Relaxed crystal structures

Nb3Ir3Pt2 (P42/n), relaxed in r2SCAN:
{"group": "P4_2/n", "origin": 1, "cell": {"a": 5.573, "c": 15.998}, "sites": [["Nb", "8g", 0.2595, 0.2464, 0.0009], ["Nb", "4c", 0.25, 0.25, 0.25], ["Ir", "4d", 0.25, 0.25, 0.75], ["Pt", "4f", 0, 0, 0.1257], ["Ir", "4f", 0, 0, 0.3727], ["Pt", "4e", 0, 0.5, 0.1261], ["Ir", "4e", 0, 0.5, 0.3723]]}

Nb5Pd4Au6 (P42/n), relaxed in r2SCAN:
{"group": "P4_2/n", "origin": 1, "cell": {"a": 7.69, "c": 8.539}, "sites": [["Nb", "2a", 0, 0, 0], ["Nb", "8g", 0.1969, 0.3989, -0.0025], ["Au", "4f", 0, 0, 0.3317], ["Au", "8g", 0.1979, 0.4011, 0.3312], ["Pd", "8g", 0.3985, 0.7999, 0.3352]]}

Nb5Se2S2 (P42/n), relaxed in r2SCAN:
{"group": "P4_2/n", "origin": 1, "cell": {"a": 9.791, "c": 6.803}, "sites": [["Nb", "4e", 0, 0.5, 0.1247], ["Nb", "8g", 0.1994, 0.6286, 0.3869], ["Nb", "8g", 0.1962, 0.6232, 0.8641], ["S", "8g", 0.0668, 0.7648, 0.1223], ["Se", "8g", 0.0533, 0.7896, 0.6302]]}

Nb3S5 (P42/n), relaxed in r2SCAN:
{"group": "P4_2/n", "origin": 1, "cell": {"a": 7.717, "c": 10.157}, "sites": [["Nb", "4e", 0, 0.5, 0.0977], ["Nb", "8g", 0.1807, 0.9051, 0.1066], ["S", "4e", 0, 0.5, 0.3672], ["S", "8g", 0.7025, 0.3947, 0.135], ["S", "8g", 0.8829, 0.7897, 0.136]]}

Nb3O4N2 (P42/n), relaxed in r2SCAN:
{"group": "P4_2/n", "origin": 1, "cell": {"a": 6.791, "c": 9.268}, "sites": [["Nb", "4c", 0.25, 0.25, 0.25], ["Nb", "8g", 0.2589, 0.2603, 0.5741], ["O", "8g", 0.5534, 0.251, 0.2574], ["N", "8g", 0.5493, 0.2345, 0.5819], ["O", "8g", 0.5536, 0.2648, 0.9133]]}

Nb3Pt3Au2 (P42/n), relaxed in r2SCAN:
{"group": "P4_2/n", "origin": 1, "cell": {"a": 5.594, "c": 16.809}, "sites": [["Nb", "8g", 0.2501, 0.2561, -0.0039], ["Nb", "4c", 0.25, 0.25, 0.25], ["Pt", "4d", 0.25, 0.25, 0.75], ["Au", "4f", 0, 0, 0.1254], ["Pt", "4f", 0, 0, 0.373], ["Au", "4e", 0, 0.5, 0.126], ["Pt", "4e", 0, 0.5, 0.3727]]}

Nb3Os2Ir3 (P42/n), relaxed in r2SCAN:
{"group": "P4_2/n", "origin": 1, "cell": {"a": 5.587, "c": 15.771}, "sites": [["Nb", "8g", 0.235, 0.2631, 0.0058], ["Nb", "4c", 0.25, 0.25, 0.25], ["Ir", "4d", 0.25, 0.25, 0.75], ["Os", "4f", 0, 0, 0.1288], ["Ir", "4f", 0, 0, 0.372], ["Os", "4e", 0, 0.5, 0.1284], ["Ir", "4e", 0, 0.5, 0.3718]]}

Nb3CN4 (P42/n), relaxed in r2SCAN:
{"group": "P4_2/n", "origin": 1, "cell": {"a": 6.789, "c": 9.293}, "sites": [["Nb", "4e", 0, 0.5, 0.1108], ["Nb", "8g", 0.2031, 0.9119, 0.1389], ["C", "4e", 0, 0.5, 0.3828], ["N", "8g", 0.7309, 0.3917, 0.1519], ["N", "8g", 0.9133, 0.8037, 0.1066]]}

NbS2 (I4/m), relaxed in PBEsol:
{"group": "I4/m", "cell": {"a": 12.43, "c": 3.308}, "sites": [["Nb", "8h", 0.1655, 0.3223, 0], ["S", "8h", 0.0362, 0.6648, 0], ["S", "8h", 0.3225, 0.6391, 0]]}

Nb3Se2S4 (P42/n), relaxed in r2SCAN:
{"group": "P4_2/n", "origin": 1, "cell": {"a": 8.654, "c": 10.328}, "sites": [["Nb", "4c", 0.25, 0.25, 0.25], ["Nb", "8g", 0.2354, 0.2489, 0.6018], ["S", "8g", 0.5404, 0.2509, 0.2522], ["Se", "8g", 0.541, 0.2394, 0.5802], ["S", "8g", 0.5518, 0.2584, 0.9168]]}

Nb3Se2S4 (P42/n), relaxed in PBEsol:
{"group": "P4_2/n", "origin": 1, "cell": {"a": 8.622, "c": 10.04}, "sites": [["Nb", "4c", 0.25, 0.25, 0.25], ["Nb", "8g", 0.2357, 0.2484, 0.5945], ["S", "8g", 0.5401, 0.2534, 0.2524], ["Se", "8g", 0.5373, 0.237, 0.5808], ["S", "8g", 0.5489, 0.2575, 0.9172]]}
